Relaxed surfaces of La3Nb2N6 (I4/mmm)

Miller indices refer to the conventional cell with roughly a = 4.1 Å, c = 20.2 Å. A slab's termination, or an adsorbate's site, needn't be the most stable one. Unless it was free, the lattice is the bulk crystal's, which may come from another functional.

A (103) slab (9 La, 18 N and 6 Nb atoms), relaxed in RPBE:
33
Lattice="4.1154 0 0 -2.0577 11.87 0 0 0 25.9167" pbc="T T F"
La 0 3.263 7.94
N 0 0.659 8.035
Nb 2.058 0.688 8.59
N 0 8.434 8.803
N 2.058 2.587 9.067
La 2.058 9.516 9.346
N 0 5.019 9.408
Nb 0 6.954 10.005
N 0 11.586 10.19
N 2.058 7.122 10.428
La 2.058 4.551 10.831
La 0 0.881 11.493
N 2.058 10.197 11.855
N 0 6.071 12.178
Nb 0 10.358 12.297
N 0 3.027 12.767
La 2.058 7.59 12.958
N 2.058 0.282 13.15
Nb 0 4.821 13.62
N 0 9.108 13.739
N 2.058 4.982 14.061
La 2.058 2.428 14.423
La 2.058 10.628 15.086
N 2.058 8.057 15.489
N 0 3.593 15.726
Nb 0 8.226 15.912
N 0 10.16 16.509
La 2.058 5.663 16.571
N 0 0.722 16.85
N 0 6.745 17.113
Nb 0 2.621 17.326
N 2.058 2.65 17.882
La 2.058 0.046 17.976

A (103) slab with CO added as an adsorbate (1 C, 18 La, 36 N, 12 Nb and 1 O atoms), relaxed in RPBE with the first 44 atoms held:
68
Lattice="8.2308 0 0 -2.0577 11.87 0 0 0 25.9167" pbc="T T F"
La 0 3.263 6.69
La 4.115 3.263 6.69
N 0 0.659 6.785
N 4.115 0.659 6.785
Nb 2.058 0.688 7.34
Nb 6.173 0.688 7.34
N 0 8.434 7.553
N 4.115 8.434 7.553
N 2.058 2.587 7.817
N 6.173 2.587 7.817
La 2.058 9.516 8.096
La 6.173 9.516 8.096
N 0 5.019 8.158
N 4.115 5.019 8.158
Nb 0 6.954 8.755
Nb 4.115 6.954 8.755
N 0 11.586 8.94
N 4.115 11.586 8.94
N 2.058 7.122 9.178
N 6.173 7.122 9.178
La 2.058 4.551 9.581
La 6.173 4.551 9.581
La 0 0.881 10.243
La 4.115 0.881 10.243
N 2.058 10.197 10.605
N 6.173 10.197 10.605
N 0 6.071 10.928
N 4.115 6.071 10.928
Nb 0 10.358 11.047
Nb 4.115 10.358 11.047
N 0 3.027 11.517
N 4.115 3.027 11.517
La 2.058 7.59 11.708
La 6.173 7.59 11.708
N 2.058 0.282 11.9
N 6.173 0.282 11.9
Nb 0 4.821 12.37
Nb 4.115 4.821 12.37
N 0 9.108 12.489
N 4.115 9.108 12.489
N 2.058 4.982 12.811
N 6.173 4.982 12.811
La 2.058 2.428 13.173
La 6.173 2.428 13.173
La 2.053 10.641 13.847
La 6.132 10.667 13.827
N 6.164 8.048 14.226
N 2.062 8.053 14.228
N -0.013 3.55 14.505
N 4.167 3.556 14.615
Nb -0.025 8.236 14.617
Nb 4.116 8.248 14.659
N -0.037 10.15 15.226
La 2.065 5.742 15.317
N 4.108 10.141 15.288
La 6.18 5.698 15.383
N 4.076 0.617 15.622
N -0.058 0.661 15.604
N 0.009 6.786 15.841
N 4.115 6.781 15.877
Nb 0.134 2.599 16.122
Nb 3.892 2.5 16.176
N 2.004 2.456 16.723
La 6.158 0.047 16.788
La -0.092 11.735 16.771
C 6.514 2.75 17.344
O 7.167 3.916 17.359
N 5.264 2.538 17.645

A (103) slab with CO added as an adsorbate (1 C, 18 La, 36 N, 12 Nb and 1 O atoms), relaxed in RPBE with the first 44 atoms held:
68
Lattice="8.2308 0 0 -2.0577 11.87 0 0 0 25.9167" pbc="T T F"
La 0 3.263 6.69
La 4.115 3.263 6.69
N 0 0.659 6.785
N 4.115 0.659 6.785
Nb 2.058 0.688 7.34
Nb 6.173 0.688 7.34
N 0 8.434 7.553
N 4.115 8.434 7.553
N 2.058 2.587 7.817
N 6.173 2.587 7.817
La 2.058 9.516 8.096
La 6.173 9.516 8.096
N 0 5.019 8.158
N 4.115 5.019 8.158
Nb 0 6.954 8.755
Nb 4.115 6.954 8.755
N 0 11.586 8.94
N 4.115 11.586 8.94
N 2.058 7.122 9.178
N 6.173 7.122 9.178
La 2.058 4.551 9.581
La 6.173 4.551 9.581
La 0 0.881 10.243
La 4.115 0.881 10.243
N 2.058 10.197 10.605
N 6.173 10.197 10.605
N 0 6.071 10.928
N 4.115 6.071 10.928
Nb 0 10.358 11.047
Nb 4.115 10.358 11.047
N 0 3.027 11.517
N 4.115 3.027 11.517
La 2.058 7.59 11.708
La 6.173 7.59 11.708
N 2.058 0.282 11.9
N 6.173 0.282 11.9
Nb 0 4.821 12.37
Nb 4.115 4.821 12.37
N 0 9.108 12.489
N 4.115 9.108 12.489
N 2.058 4.982 12.811
N 6.173 4.982 12.811
La 2.058 2.428 13.173
La 6.173 2.428 13.173
La 2.045 10.654 13.806
La 6.187 10.624 13.867
N 2.06 8.032 14.227
N 6.172 8.053 14.234
N 0.049 3.587 14.494
N 4.081 3.694 14.496
Nb 0.02 8.234 14.663
Nb 4.099 8.232 14.65
La 6.168 5.711 15.315
N 0.015 10.12 15.311
N 4.108 10.153 15.261
N 4.099 0.713 15.409
La 2.061 5.649 15.363
N 0.017 0.664 15.654
N 0.002 6.75 15.857
N 4.113 6.772 15.865
Nb 4.24 2.603 16.034
Nb -0.158 2.587 16.116
N 6.172 2.563 16.603
La 4.053 11.849 16.722
La 2.092 0.086 16.759
C 2.534 2.764 17.337
N 1.224 2.892 17.515
O 3.286 1.904 18.111

A (103) slab (18 La, 36 N and 12 Nb atoms), relaxed in RPBE with the first 44 atoms held:
66
Lattice="8.2308 0 0 -2.0577 11.87 0 0 0 25.9167" pbc="T T F"
La 0 3.263 6.69
La 4.115 3.263 6.69
N 0 0.659 6.785
N 4.115 0.659 6.785
Nb 2.058 0.688 7.34
Nb 6.173 0.688 7.34
N 0 8.434 7.553
N 4.115 8.434 7.553
N 2.058 2.587 7.817
N 6.173 2.587 7.817
La 2.058 9.516 8.096
La 6.173 9.516 8.096
N 0 5.019 8.158
N 4.115 5.019 8.158
Nb 0 6.954 8.755
Nb 4.115 6.954 8.755
N 0 11.586 8.94
N 4.115 11.586 8.94
N 2.058 7.122 9.178
N 6.173 7.122 9.178
La 2.058 4.551 9.581
La 6.173 4.551 9.581
La 0 0.881 10.243
La 4.115 0.881 10.243
N 2.058 10.197 10.605
N 6.173 10.197 10.605
N 0 6.071 10.928
N 4.115 6.071 10.928
Nb 0 10.358 11.047
Nb 4.115 10.358 11.047
N 0 3.027 11.517
N 4.115 3.027 11.517
La 2.058 7.59 11.708
La 6.173 7.59 11.708
N 2.058 0.282 11.9
N 6.173 0.282 11.9
Nb 0 4.821 12.37
Nb 4.115 4.821 12.37
N 0 9.108 12.489
N 4.115 9.108 12.489
N 2.058 4.982 12.811
N 6.173 4.982 12.811
La 2.058 2.428 13.173
La 6.173 2.428 13.173
La 2.059 10.626 13.84
La 6.175 10.627 13.837
N 2.058 8.055 14.239
N 6.173 8.054 14.238
N 0.001 3.594 14.478
N 4.115 3.587 14.475
Nb 0.002 8.224 14.663
Nb 4.119 8.223 14.662
La 2.058 5.662 15.319
La 6.175 5.66 15.32
N 0 10.158 15.261
N 4.117 10.157 15.261
N 0.002 0.724 15.6
N 4.117 0.722 15.606
N 0.001 6.745 15.866
N 4.116 6.743 15.863
Nb 0.004 2.623 16.078
Nb 4.118 2.621 16.078
N 2.059 2.653 16.632
N 6.174 2.654 16.632
La 2.058 0.045 16.729
La 6.176 0.045 16.727
